Relaxed surfaces of C5H5N3S3 (C2/c)

Miller indices refer to the conventional cell with roughly a = 22.8 Å, b = 6.2 Å, c = 15.6 Å, beta = 132.5°. A slab's termination, or an adsorbate's site, needn't be the most stable one. Unless it was free, the lattice is the bulk crystal's, which may come from another functional.

A (31-1) slab (60 C, 60 H, 36 N and 36 S atoms), relaxed in r2SCAN+rVV10 with the first 128 atoms held:
192
Lattice="11.8019 0 0 3.1347 14.0737 0 0 0 32.1194" pbc="T T F"
S 4.252 0.026 11.448
C 11.001 13.575 11.494
N 12.346 13.029 11.598
S 1.464 0.855 11.734
H 5.488 9.992 11.771
H 6.14 11.63 11.946
H 3.563 11.828 12.01
C 3.028 0.518 12.438
S 4.888 3.623 12.417
S 10.8 2.083 12.622
S 7.751 3.303 12.707
S 2.105 4.462 12.717
H 10.742 5.207 12.743
C 6.45 4.33 12.847
C 3.706 4.835 12.849
H 12.099 7.164 12.84
C 12.79 12.979 12.836
H 2.561 7.321 12.916
H 4.196 9.009 12.963
C 10.54 13.628 12.953
C 0.493 1.502 13.061
H 7 0.526 13.228
N 6.567 5.597 13.241
N 14.005 12.566 13.152
H 9.824 12.84 13.196
N 4.177 6.025 13.279
C 5.512 6.377 13.401
H 8.42 5.992 13.568
C 10.63 5.761 13.674
N 9.338 6.428 13.729
C 3.316 7.152 13.68
N 5.599 7.645 13.743
N 11.787 13.387 13.7
N 3.15 0.687 13.772
C 11.621 6.922 13.791
C 4.307 8.313 13.798
H 6.517 8.082 13.904
C 9.425 7.697 14.071
N 10.76 8.048 14.193
N 8.37 8.477 14.231
H 7.936 13.548 14.243
H 5.113 1.233 14.275
N 0.932 1.508 14.319
C 14.443 12.572 14.41
C 4.397 0.446 14.519
H 10.741 5.065 14.508
C 2.146 1.095 14.636
H 12.375 6.752 14.556
H 2.838 6.91 14.632
C 11.23 9.239 14.622
C 8.487 9.744 14.625
H 4.195 8.867 14.729
S 12.831 9.612 14.755
S 7.186 10.771 14.765
S 4.137 11.99 14.849
C 11.909 13.555 15.034
S 10.048 10.451 15.055
H 11.374 2.246 15.462
H 8.796 2.444 15.526
H 9.449 4.081 15.7
S 13.473 13.219 15.738
N 2.59 1.044 15.874
C 3.936 0.499 15.978
S 10.685 14.047 16.024
C 9.428 3.082 16.142
S 5.813 3.608 16.095
N 10.774 2.537 16.245
S 3.026 4.436 16.382
H 7.049 13.574 16.419
H 4.567 1.137 16.593
H 1.99 1.336 16.658
C 4.59 4.1 17.085
S 6.45 7.204 17.064
S 12.362 5.665 17.27
S 9.313 6.884 17.355
S 3.667 8.043 17.365
H 12.304 8.788 17.391
C 11.217 2.486 17.484
C 8.011 7.911 17.494
C 5.268 8.416 17.497
H 13.661 10.745 17.487
C 8.967 3.136 17.601
H 4.123 10.903 17.563
H 5.757 12.59 17.611
C 2.055 5.083 17.709
N 0.63 2.073 17.8
H 8.251 2.348 17.844
H 8.562 4.107 17.876
N 8.128 9.178 17.888
N 5.739 9.607 17.926
C 7.074 9.958 18.048
H 9.982 9.573 18.216
N 10.214 2.895 18.348
C 12.192 9.342 18.321
C 4.878 10.733 18.328
N 4.712 4.268 18.419
N 10.9 10.01 18.377
C 13.183 10.503 18.439
N 7.161 11.227 18.39
C 5.868 11.894 18.446
H 8.079 11.663 18.551
C 10.987 11.278 18.719
N 12.322 11.63 18.841
H 6.364 3.056 18.891
H 6.675 4.815 18.923
N 9.932 12.058 18.879
N 2.493 5.089 18.967
C 1.069 2.08 19.058
C 5.959 4.027 19.166
H 12.303 8.646 19.156
H 13.937 10.334 19.204
C 3.708 4.676 19.283
H 4.4 10.491 19.28
C 12.792 12.82 19.27
C 10.049 13.325 19.273
S 5.613 0.278 19.412
H 5.757 12.448 19.377
S 14.393 13.193 19.402
S 2.564 1.498 19.497
C 10.336 3.063 19.682
S 11.61 14.032 19.703
H 12.936 5.827 20.109
H 10.358 6.025 20.174
H 11.011 7.662 20.348
S 11.9 2.726 20.385
N 4.152 4.626 20.522
C 5.498 4.08 20.625
S 9.112 3.555 20.672
S 6.199 11.566 6.851
S 3.527 12.739 7.139
C 4.929 11.935 7.813
S 12.743 13.62 8.097
C 14.184 12.92 8.481
N 4.886 11.651 9.148
H 6.114 9.978 9.452
H 6.902 11.54 9.712
N 14.493 12.5 9.724
C 5.98 10.98 9.863
C 3.841 11.93 10.003
H 12.998 12.87 10.81
H 10.373 12.934 10.877
H 7.902 0.494 11.041
N 4.151 11.517 11.228
C 5.503 10.991 11.327
C 10.991 6.662 20.792
N 12.34 6.13 20.884
H 5.471 3.083 21.069
H 6.124 4.713 21.253
H 3.545 4.913 21.31
S 8.53 10.373 21.721
S 11.426 10.178 21.844
S 5.732 11.211 21.923
H 3.132 0.097 21.992
H 14.311 12.062 22.026
C 12.79 6.051 22.126
C 10.088 11.14 22.07
C 7.325 11.592 22.093
H 3.859 14.013 22.179
C 10.542 6.7 22.261
N 2.204 5.633 22.412
H 4.659 1.824 22.527
H 9.832 5.908 22.511
N 10.166 12.402 22.488
N 7.773 12.796 22.518
H 10.132 7.662 22.56
C 9.1 13.16 22.678
H 11.953 12.846 22.77
N 12.867 13.287 22.935
C 6.89 13.928 22.853
N 11.798 6.457 22.994
C 14.151 12.61 22.953
N 6.04 0.336 23.08
C 3.339 13.772 23.109
H 6.961 0.788 23.23
C 4.742 0.979 23.211
C 9.807 0.484 23.297
N 8.748 1.252 23.442
N 11.136 0.826 23.477
C 2.658 5.575 23.675
H 6.25 13.645 23.686
C 8.842 2.539 23.816
H 14.2 11.908 23.789
C 11.604 2.044 23.853
S 7.539 3.543 23.949
H 4.073 13.611 23.893
S 1.398 2.414 23.982
S 4.152 4.982 24.067
H 4.602 1.357 24.223
S 10.411 3.272 24.206
C 11.924 6.584 24.345
S 1.677 6.149 25.031
S 10.719 7.092 25.328

A (11-1) slab (40 C, 40 H, 24 N and 24 S atoms), relaxed in r2SCAN+rVV10 with the first 78 atoms held:
128
Lattice="11.8019 0 0 0.011 11.5829 0 0 0 29.8485" pbc="T T F"
C 3.07 6.743 11.213
S 4.566 6.044 11.418
H 0.93 0.593 11.532
C 0.819 1.678 11.472
N 6.168 2.153 11.495
H 11.451 10.632 11.61
H 10.253 7.878 11.722
C 1.417 8.25 11.826
N 8.557 1.928 11.861
N 2.632 7.749 11.969
C 11.43 9.682 12.148
S 7.615 5.385 12.447
H 0.931 2.094 12.471
S 10.477 4.961 12.53
N 0.973 9.273 12.524
C 5.697 1.787 12.706
H 10.798 9.795 13.028
C 8.44 1.488 13.113
S 4.096 1.671 13.084
H 3.992 8.226 13.242
H 1.574 9.729 13.225
S 1.458 4.701 13.383
C 8.916 4.884 13.354
H 6.569 8.159 13.439
C 11.659 4.584 13.761
S 6.879 1.411 13.937
N 4.592 8.681 13.943
S 9.742 0.987 14.02
H 4.624 4.277 13.996
C 5.938 8.272 14.319
N 2.933 10.205 14.499
N 8.799 4.444 14.607
C 4.148 9.705 14.641
S 9.552 7.922 14.713
H 7.115 10.077 14.746
H 4.625 5.779 14.936
H 5.917 7.322 14.858
S 0.989 0.327 15.05
N 11.189 4.219 14.973
C 4.736 4.694 14.996
H 6.946 4.471 15.118
C 6.399 9.411 15.233
C 9.854 4.107 15.328
C 2.495 11.211 15.255
S 0.538 7.657 15.549
N 5.152 10.155 15.485
H 3.267 3.187 15.625
N 6.028 4.34 15.565
C 10.776 8.422 15.699
H 1.002 3.154 15.796
H 9.002 10.494 15.938
C 3.745 4.095 15.998
C 0.248 3.869 16.116
H 6.804 9.053 16.176
H 2.99 4.81 16.318
C 5.03 11.125 16.416
N 9.767 3.625 16.55
H 0.726 4.777 16.49
S 3.455 0.307 16.566
N 10.654 9.393 16.63
C 5.941 3.857 16.787
C 1.509 8.336 16.86
C 9.407 10.136 16.882
H 8.849 3.493 16.996
C 11.059 3.271 17.119
N 4.606 3.746 17.142
S 3.004 7.637 17.065
H 11.17 2.186 17.179
H 9.878 0.642 17.257
S 6.243 0.043 17.401
H 8.691 9.471 17.369
N 6.996 3.52 17.508
C 11.657 9.842 17.473
N 1.07 9.342 17.616
C 9.868 11.275 17.795
H 11.171 3.687 18.118
N 11.214 10.866 18.171
C 4.135 3.38 18.353
S 9.132 3.751 6.815
S 0.192 3.356 6.875
S 2.983 3.033 7.697
C 10.43 3.268 7.706
C 1.387 2.959 8.083
H 6.196 2.746 8.351
N 10.334 2.817 8.971
S 11.104 6.324 9.085
N 0.923 2.604 9.312
H 6.256 4.228 9.323
C 6.319 3.138 9.358
H 8.528 2.873 9.475
C 11.395 2.502 9.679
N 7.601 2.732 9.914
S 2.104 6.07 9.895
H 4.805 1.662 9.972
C 0.53 6.819 10.047
H 2.573 1.601 10.142
H 10.546 8.874 10.289
C 5.313 2.546 10.356
C 1.793 2.287 10.456
H 4.577 3.274 10.688
H 2.253 3.208 10.821
N 11.323 2.02 10.912
N 0.417 7.806 10.979
C 7.505 2.266 11.136
C 10.969 8.54 11.234
H 10.416 1.918 11.378
S 2.536 3.275 18.725
H 9.243 11.403 18.677
C 6.876 3.044 18.757
H 2.548 9.794 18.879
H 0.018 11.329 18.869
H 5.116 9.66 19.241
S 8.155 2.493 19.642
S 5.31 2.989 19.583
N 3.13 10.261 19.577
N 1.423 0.167 20.108
C 4.417 9.793 20.064
C 2.641 11.264 20.295
H 5.569 0.018 20.55
S 11.263 1.851 20.601
H 4.301 8.842 20.59
C 0.949 1.178 20.857
C 4.847 10.929 21.005
N 3.58 0.084 21.212
H 5.234 10.588 21.962
C 3.434 1.076 22.139
S 1.876 1.869 22.19
S 4.617 1.537 23.17

A (111) slab (60 C, 60 H, 36 N and 36 S atoms), relaxed in r2SCAN+rVV10:
192
Lattice="11.5829 0 0 -3.194 14.2413 0 0 0 30.0431" pbc="T T F"
S 10.348 2.508 6.683
H 5.073 9.499 7.389
H 3.197 10.964 7.812
S 7.366 6.843 7.931
H -2.465 11.222 8.105
C 10.314 1.869 8.187
S 9.863 0.187 8.395
C 4.933 9.749 8.438
C 3.861 10.822 8.666
H 0.475 3.962 8.765
H 10.397 4.586 8.789
S 7.383 4.137 8.946
C 6.614 5.732 8.901
H 5.891 10.065 8.86
H 4.281 11.783 8.96
N -2.269 11.044 9.076
N 4.416 8.606 9.175
N 10.612 2.56 9.319
C -0.473 3.945 9.306
H 4.878 7.681 9.253
H 9.489 8.971 9.421
N -1.642 13.248 9.414
N 5.496 5.985 9.594
S 2.354 1.513 9.723
H 7.871 9.63 9.687
C 8.938 9.835 9.793
N 3.086 10.259 9.784
C -1.911 12.052 9.869
C 3.437 8.936 9.994
S 1.729 12.507 10.134
C 6.821 14.116 10.117
C 6.55 3.258 10.206
C -1.266 14.236 10.228
C 4.986 5.115 10.444
C 2.144 10.953 10.468
S 7.092 1.762 10.624
C 10.68 2.043 10.596
S 6.444 12.563 10.601
N 5.489 3.873 10.786
C -0.332 4.272 10.801
N 2.886 8.078 10.834
N 10.405 0.807 10.984
H 0.639 4.701 11.052
H -1.105 4.964 11.14
N 3.88 5.342 11.131
H 3.414 6.257 11.087
C 9.299 10.176 11.246
N -1.858 11.582 11.17
N -0.505 2.975 11.435
H 4.404 2.281 11.623
S 8.474 6.704 11.564
H -1.464 9.571 11.63
H 2.594 3.766 11.687
C 1.924 8.438 11.687
S 1.343 10.109 11.778
C 4.71 3.29 11.892
H 8.445 10.091 11.919
C 3.518 4.246 12.02
S -1.185 14.008 11.993
H 3.597 13.145 12.178
C -1.527 12.318 12.255
H -0.423 2.78 12.444
H 4.878 0.292 12.527
S 5.45 10.143 12.455
S 1.196 7.378 12.74
H 10.367 0.137 12.765
H 5.33 3.268 12.79
H 3.381 4.605 13.039
C 8.605 6.024 13.06
S 8.245 4.324 13.245
C 3.46 13.446 13.215
C 5.541 0.241 13.392
H -1.522 8.325 13.416
S 5.352 7.445 13.502
C 4.727 9.097 13.529
H 5.922 1.231 13.63
H 4.409 13.829 13.599
S -1.433 11.695 13.781
N 7.264 14.19 13.776
H 7.454 12.102 13.945
H 8.403 8.709 13.954
N 2.992 12.329 14.026
H 3.398 11.386 14.056
N -0.347 2.095 14.201
N 8.97 6.701 14.17
C 9.305 8.134 14.175
N 3.747 9.473 14.35
H 5.885 12.741 14.443
C 6.96 12.933 14.446
N 1.592 13.953 14.542
C 10.915 0.876 14.594
S 0.507 4.564 14.585
S 3.342 1.928 14.801
C 1.986 12.654 14.815
C 4.577 6.65 14.851
C 8.34 4.018 14.986
C 0.06 3.034 15.057
C 3.823 0.402 15.192
S 5.059 5.124 15.242
C 3.22 8.639 15.228
C 9.068 6.176 15.449
S 7.893 2.488 15.458
N 3.614 7.34 15.501
C -1.753 8.361 15.597
H -0.679 8.553 15.6
N 1.46 11.82 15.693
N 8.747 4.957 15.842
N 11.013 0.352 15.873
C 7.484 13.159 15.868
N 2.214 8.964 16.017
H 1.809 9.908 15.987
H 9.335 9.191 16.098
H 8.386 12.584 16.089
N 9.525 7.103 16.267
S 6.639 9.598 16.262
H 2.479 5.821 16.413
H 0.797 7.464 16.444
C 0.479 12.197 16.514
S -0.146 13.848 16.541
H 6.729 12.968 16.627
C 2.859 6.811 16.651
S 0.155 2.728 16.798
C 1.746 7.847 16.828
C -0.205 1.028 16.983
H 5.019 2.447 17.004
H 3.071 3.784 17.253
H 9.616 6.915 17.278
S 4.01 13.915 17.303
H 3.522 6.76 17.516
H 8.823 4.272 17.599
S -0.243 11.151 17.588
C 6.734 8.975 17.788
H 1.609 8.148 17.865
C 4.882 2.806 18.023
S 6.391 7.285 18.05
H 8.344 11.202 18.124
C 3.69 3.763 18.151
S 3.863 11.185 18.265
H 5.806 3.286 18.356
H 3.996 4.771 18.42
H 6.67 11.723 18.413
C 3.282 12.855 18.356
S -0.073 0.348 18.479
N 8.905 4.077 18.608
C 7.49 11.118 18.797
N 4.52 1.71 18.912
H 9.505 2.088 18.903
N 7.065 9.712 18.873
H 4.986 0.795 18.956
H 7.762 2.352 18.991
N 9.578 6.245 19.059
C 8.732 2.78 19.242
N 2.321 13.216 19.209
N 2.911 3.18 19.257
C 9.303 5.01 19.447
S 1.308 5.29 19.419
S -1.238 8.73 19.442
C 3.415 1.937 19.599
C 3.062 10.34 19.575
C 1.85 3.794 19.837
C 6.472 7.058 19.815
C 9.968 7.177 19.926
S 3.477 8.786 19.909
C 1.769 12.357 20.049
C 7.117 9.241 20.174
S 6.046 5.54 20.32
N 2.121 11.034 20.259
C 7.851 11.459 20.25
N 2.904 1.067 20.449
H 8.918 11.663 20.356
N 6.848 8.045 20.629
H 7.3 12.323 20.622
C 8.874 3.107 20.737
N 9.371 4.492 20.724
H 0.328 13.612 20.791
N 0.79 12.687 20.868
N 7.476 10.249 20.967
C 1.786 1.32 21.142
S 1.017 2.915 21.098
H 0.925 9.511 21.083
H -0.684 11.228 21.183
H 9.586 2.466 21.255
H 7.925 3.09 21.278
C 1.345 10.472 21.377
S -1.463 6.865 21.648
C 0.273 11.544 21.605
C 9.669 5.183 21.856
H 7.671 10.072 21.938
S 1.034 0.209 22.112
H 2.01 10.33 22.231
H 0.133 11.794 22.654
S 9.635 4.545 23.36

A (201) slab (60 C, 60 H, 36 N and 36 S atoms), relaxed in r2SCAN+rVV10:
192
Lattice="6.0717 0 0 3.0358 24.3408 0 0 0 33.5575" pbc="T T F"
H 1.244 1.317 6.551
S 4.254 2.327 6.64
H 2.424 0.15 7.185
C 1.648 0.864 7.456
H 5.692 0.117 7.85
C 3.369 2.586 7.998
S 7.408 20.902 8.149
N 2.226 1.923 8.302
C 0.569 0.261 8.364
H 3.946 23.654 8.784
S 2.235 8.992 9.135
S 3.916 3.785 9.151
N 0.441 1.259 9.418
C 1.442 2.119 9.426
H 5.304 8.171 9.352
C 6.382 20.815 9.439
N 5.154 21.335 9.483
H 8.839 22.253 9.939
H 4.142 7.016 10.057
H 5.854 1.227 10.198
C 4.86 7.804 10.278
N 1.612 3.012 10.384
C 2.678 3.814 10.409
C 3.029 9.489 10.484
C 4.552 21.535 10.629
N 3.378 22.143 10.74
S 6.468 24.184 10.755
H 6.894 7.24 10.888
N 4.171 8.922 10.947
S 7.065 19.956 10.862
C 5.904 7.384 11.318
S 2.392 10.842 11.396
S 2.944 4.91 11.631
H 5.596 6.467 11.826
N 5.038 21.286 11.905
C 3.772 0.933 11.971
N 4.86 1.7 11.979
H 0.648 3.455 12.103
C 4.877 9.313 12.072
H 6.961 16.77 12.111
C 3.068 22.556 12.096
N 5.902 8.502 12.249
S 3.907 17.703 12.21
C 6.15 20.582 12.204
H 3.154 23.643 12.185
H 8.136 22.259 12.385
H 2.047 15.468 12.475
C 3.557 11.121 12.694
C 5.062 2.604 12.924
N 6.073 3.447 12.897
N 4.624 10.336 12.869
C 7.385 16.149 12.902
C 4.133 21.833 12.922
H 6.527 8.619 13.055
S 2.557 1.005 13.255
H 5.343 15.419 13.25
H 3.72 21.017 13.517
H 5.771 5.418 13.562
C 3.106 17.717 13.648
H 4.685 22.504 13.573
S 3.219 12.414 13.681
C 6.314 15.44 13.742
S 6.683 20.338 13.752
S 2.849 7.149 13.865
N 8.041 17.025 13.889
C 6.024 4.436 13.965
H 6.614 14.418 13.987
N 4.304 2.829 14.062
C 3.165 2.183 14.398
H 5.604 10.962 14.414
H 0.914 4.503 14.472
N 1.441 9.25 14.618
C 2.516 8.483 14.801
C 4.91 3.901 14.876
N 6.264 16.255 14.945
C 7.284 17.083 15.046
S 3.746 18.664 14.972
H 4.154 4.652 15.104
N 6.228 11.083 15.223
S 8.368 23.662 15.163
C 7.255 10.281 15.404
H 5.448 22.913 15.47
H 6.575 13.11 15.654
H 5.614 16.14 15.73
S 2.324 2.456 15.787
H 5.288 3.466 15.803
S 3.292 14.624 16.033
H 4.25 21.696 16.012
S 3.713 8.822 16.053
N 7.485 17.846 16.106
C 6.221 12.204 16.153
C 2.495 18.615 16.211
C 4.935 22.479 16.331
N 1.88 10.673 16.538
H 5.223 12.381 16.548
C 3.058 24.114 16.554
C 3.013 10.109 17.003
H 6.921 21.843 17.009
N 4.192 23.55 17.02
C 7.208 11.744 17.226
C 3.576 15.608 17.347
C 5.922 22.019 17.404
S 5.395 1.061 17.504
H 1.821 12.527 17.546
N 4.659 16.377 17.452
S 2.779 19.6 17.525
H 3.819 6.416 17.755
S 6.783 7.426 17.771
H 6.53 18.084 17.827
H 5.569 21.114 17.903
H 6.695 11.31 18.088
C 4.888 23.943 18.154
N 5.915 23.14 18.334
S 3.776 10.561 18.395
H 4.953 5.231 18.453
C 4.859 17.141 18.511
S 2.326 15.559 18.585
N 5.879 17.968 18.612
C 4.197 5.982 18.682
C 0.52 1.399 18.757
N 1.594 0.633 18.94
H 2.122 5.38 19.086
H 6.54 23.261 19.143
C 5.943 7.699 19.16
N 4.804 7.053 19.496
C 3.083 5.447 19.593
H 5.53 19.806 19.57
S 6.259 2.733 19.692
N 4.103 17.198 19.669
S 5.46 13.885 19.806
C 5.829 18.784 19.815
C 2.966 16.506 19.91
S 2.853 21.81 19.876
H 3.337 4.464 19.996
H 7.458 11.719 19.985
H 2.351 13.207 20.04
S 6.55 8.878 20.303
H 6.8 18.804 20.307
H 2.58 1.263 20.502
C 4.046 7.278 20.633
C 1.939 12.391 20.635
N 3.035 6.435 20.66
C 4.758 18.074 20.655
N 7.519 23.888 20.689
C 8.586 23.102 20.863
H 4.024 18.755 21.082
H 4.008 11.965 21.172
N 3.206 1.38 21.309
S 2.165 16.52 21.347
H 2.918 10.581 21.372
C 5.994 13.642 21.353
H 5.182 17.453 21.447
C 4.231 0.57 21.485
H 2.387 6.428 21.455
C 3.004 11.667 21.462
N 4.248 8.183 21.578
C 5.336 8.949 21.587
H 3.511 3.415 21.731
N 7.106 12.938 21.653
S 6.164 4.972 21.926
C 3.203 2.499 22.239
S 3.68 23.381 22.162
N 4.937 0.96 22.611
H 2.214 2.642 22.67
S 5.078 14.267 22.696
S 5.675 10.039 22.803
N 2.694 12.08 22.818
C 7.591 12.689 22.928
C 6.078 0.394 23.073
C 6.43 6.069 23.149
N 1.424 6.87 23.174
C 4.248 2.078 23.279
H 3.254 8.656 23.36
H 4.965 2.866 23.501
H 3.305 11.97 23.619
C 1.594 7.763 24.131
N 2.594 8.623 24.14
N 6.99 12.889 24.075
C 5.762 13.409 24.119
H 3.803 1.711 24.206
S 0.801 0.89 24.422
S 5.192 6.098 24.407
H 2.125 10.57 24.774
C 2.467 9.622 25.193
N 6.882 7.959 25.255
S 4.735 13.321 25.409
C 5.738 7.297 25.56
H 3.415 9.765 25.708
C 1.388 9.019 26.101
H 6.684 9.732 26.373
S 4.853 7.555 26.917
H 1.791 8.565 27.007
